Relaxed point defects in Ba2GaSbO6 (Fm-3m)

Each is one defect in a periodic cell, named by the atoms that it adds and removes. Nearby atoms may have rearranged, and its site needn't be the most stable one. Unless it was free, the lattice is the bulk crystal's, which may come from another functional.

K in place of one Ba atom (Ba11Ga6KO36Sb6, charge -1), loosely relaxed in r2SCAN:
60
Lattice="8.0595 -4.0298 4.0298 8.0595 4.0298 -4.0298 4.0298 8.0595 4.0298" pbc="T T T"
Ga 8.079 4.046 -4.013
Ba 6.043 2.018 -2.018
Ba 10.07 2.028 -2.026
O 8.042 4.011 -2.01
K 10.075 6.044 -2.022
Sb 4.017 0.013 0.005
O 4.047 2.003 -0.026
O 8.061 2.028 -0.004
O 12.088 2.001 -0.008
Ga 4.014 4.006 0.015
O 6.06 4.026 -0.005
Sb 8.068 4.043 -0.02
O 10.062 4.01 0.014
Ga 12.071 4.049 -0.027
O 14.118 4.028 -0.007
O 8.041 6.034 0.012
O 12.109 6.055 0.016
Ga 8.08 8.038 -0.023
Sb 12.076 8.048 -0.02
O 10.084 8.076 0.014
O 12.088 10.06 -0.007
Ba 10.082 -2.019 2.023
O 4.049 -0.023 1.997
O 8.058 0 2.021
O 12.089 0 1.998
Ba 6.036 2.016 2.009
Ba 10.075 2.012 2.012
Ba 14.111 2.012 2.012
O 4.048 4.047 2.019
O 8.06 4.027 1.995
O 12.089 4.031 2.021
O 16.1 4.049 1.999
Ba 6.042 6.04 2.004
Ba 10.069 6.049 1.993
Ba 14.103 6.043 2.006
O 8.06 8.058 2.023
O 12.089 8.062 1.995
O 16.119 8.058 2.021
O 8.041 -2.005 4.003
Sb 8.072 -0.012 4.037
O 10.062 0.019 4.003
O 8.057 2.003 4.022
O 12.091 2.025 4.023
O 6.03 4.034 4.027
Ga 8.055 4.03 4.019
O 10.086 4.029 4.023
Sb 12.092 4.025 4.023
O 14.094 4.035 4.025
O 12.086 6.031 4.023
O 8.061 6.057 4.021
O 16.12 6.057 4.025
O 6.054 8.038 4.005
O 10.06 8.057 4.021
Ga 12.084 8.063 4.024
O 14.115 8.058 4.024
Sb 16.12 8.059 4.028
O 18.122 8.058 4.018
Ba 10.082 1.994 6.038
O 12.087 4.028 6.026
Ba 10.071 6.048 6.04

K in place of one Ba atom (Ba11Ga6KO36Sb6, charge +1), loosely relaxed in r2SCAN:
60
Lattice="8.0595 -4.0298 4.0298 8.0595 4.0298 -4.0298 4.0298 8.0595 4.0298" pbc="T T T"
Ba 10.036 2.026 -2.001
O 7.945 3.916 -1.978
K 10.117 6.074 -1.889
O 14.065 0.047 -0.038
Sb 4.137 0.081 0.026
O 1.651 0.489 0.037
O 4.087 2.025 -0.026
O 12.081 2.02 -0.036
O 14.253 3.851 -0.012
Ga 4.028 4.023 0.021
O 6.032 4.037 0.046
Sb 8.04 4.028 -0.007
O 10.029 4.001 0.005
Ga 12.01 4.021 -0.011
O 8.033 6.034 0.01
O 12.143 6.002 0.039
Ga 8.078 8.022 -0.047
Sb 12.081 8.007 -0.011
O 10.078 8.073 0.049
O 12.116 10.022 -0.022
Ga 11.894 11.882 0.013
O 8.035 2.001 0.058
O 4.025 0.02 1.988
O 12.097 -0.002 1.964
Ba 6.053 2.03 2.032
Ba 10.084 2.033 1.992
Ba 14.11 1.997 2.038
O 4.025 4.028 2.039
O 12.092 4.014 2.006
O 16.146 3.99 1.956
O 8.047 4.056 2.01
Ba 6.028 6.042 1.984
Ba 10.057 6.034 1.986
Ba 14.102 6.024 2.003
O 12.093 8.057 1.984
O 16.116 8.075 1.999
Ba 10.056 10.053 2.022
O 8.096 -0.088 2.062
O 7.982 8.076 2.088
O 10.095 0.044 3.991
Sb 8.148 0.092 4.029
O 8.055 2.033 4.012
O 12.081 2.022 4
O 6.029 4.02 4.024
Ga 8.031 4.032 4.014
Sb 12.079 4.025 4.013
O 14.101 4.027 4.005
O 10.053 4.068 3.997
O 12.093 6.028 4.006
O 16.144 6.053 3.983
O 10.112 8.033 4.029
Ga 12.108 8.054 4
O 14.11 8.073 3.988
Sb 16.103 8.07 4
O 8.576 -2.405 4.091
O 7.901 6.184 4.055
Ba 14.145 6.063 5.942
Ba 10.072 1.984 6.02
O 12.039 3.991 6
Ba 10.07 6.034 6.01
